Relaxed crystal structures

Ag3SnTe3 (P21/c), relaxed in r2SCAN+rVV10:
{"group": "P2_1/c", "cell": {"a": 7.604, "b": 14.572, "c": 8.444, "beta": 115.21}, "sites": [["Sn", "4e", 0.0645, 0.0815, 0.9512], ["Te", "4e", 0.2887, 0.1619, 0.2724], ["Te", "4e", 0.7876, 0.1908, 0.6971], ["Te", "4e", 0.2871, 0.0168, 0.7829], ["Ag", "4e", 0.0721, 0.0765, 0.4328], ["Ag", "4e", 0.4165, 0.327, 0.1787], ["Ag", "4e", 0.3071, 0.6584, 0.1562]]}

Ag3SnTe3 (R-3), relaxed in HSEsol:
{"group": "R-3", "cell": {"a": 7.555, "c": 22.426}, "sites": [["Ag", "18f", 0.0075, 0.3601, 0.3662], ["Sn", "6c", 0, 0, 0.1677], ["Te", "18f", 0.0003, 0.6787, 0.4263]]}

Ag3SnTe3 (P21/c), relaxed in HSEsol:
{"group": "P2_1/c", "cell": {"a": 7.55, "b": 14.595, "c": 8.365, "beta": 115.03}, "sites": [["Sn", "4e", 0.0626, 0.0805, 0.9486], ["Te", "4e", 0.2849, 0.1627, 0.2665], ["Te", "4e", 0.7871, 0.1905, 0.7], ["Te", "4e", 0.2836, 0.0163, 0.7794], ["Ag", "4e", 0.0733, 0.076, 0.4294], ["Ag", "4e", 0.4159, 0.3279, 0.1814], ["Ag", "4e", 0.3097, 0.659, 0.155]]}

SbAsTe3 (P21/m), relaxed in r2SCAN+rVV10:
{"group": "P2_1/m", "cell": {"a": 7.206, "b": 4.146, "c": 10.423, "beta": 90.16}, "sites": [["Sb", "2e", 0.0811, 0.25, 0.3292], ["As", "2e", 0.4072, 0.25, 0.7074], ["Te", "2e", 0.0928, 0.25, 0.8471], ["Te", "2e", 0.431, 0.25, 0.1522], ["Te", "2e", 0.7352, 0.25, 0.4916]]}
